Relaxed crystal structures

Zr3Ti2Sn3 (P63/mcm), relaxed in PBEsol:
{"group": "P6_3/mcm", "cell": {"a": 8.25, "c": 5.529}, "sites": [["Ti", "4d", "1/3", "2/3", 0], ["Zr", "6g", 0.241, 0, 0.25], ["Sn", "6g", 0.5993, 0, 0.25]]}

Zr3V2Si3 (P63/mcm), relaxed in PBEsol:
{"group": "P6_3/mcm", "cell": {"a": 7.62, "c": 5.114}, "sites": [["V", "4d", "1/3", "2/3", 0], ["Zr", "6g", 0.2494, 0, 0.25], ["Si", "6g", 0.5967, 0, 0.25]]}

Sc2Zr3Si3 (P63/mcm), relaxed in PBEsol:
{"group": "P6_3/mcm", "cell": {"a": 7.865, "c": 5.547}, "sites": [["Sc", "4d", "1/3", "2/3", 0], ["Zr", "6g", 0.249, 0, 0.25], ["Si", "6g", 0.6092, 0, 0.25]]}

Zr3Nb2Ga3 (P63/mcm), relaxed in PBEsol:
{"group": "P6_3/mcm", "cell": {"a": 7.925, "c": 5.402}, "sites": [["Nb", "4d", "1/3", "2/3", 0], ["Zr", "6g", 0.2484, 0, 0.25], ["Ga", "6g", 0.6027, 0, 0.25]]}

Sc2Zr3Sb3 (P63/mcm), relaxed in PBEsol:
{"group": "P6_3/mcm", "cell": {"a": 8.37, "c": 5.68}, "sites": [["Sc", "4d", "1/3", "2/3", 0], ["Zr", "6g", 0.2445, 0, 0.25], ["Sb", "6g", 0.6077, 0, 0.25]]}
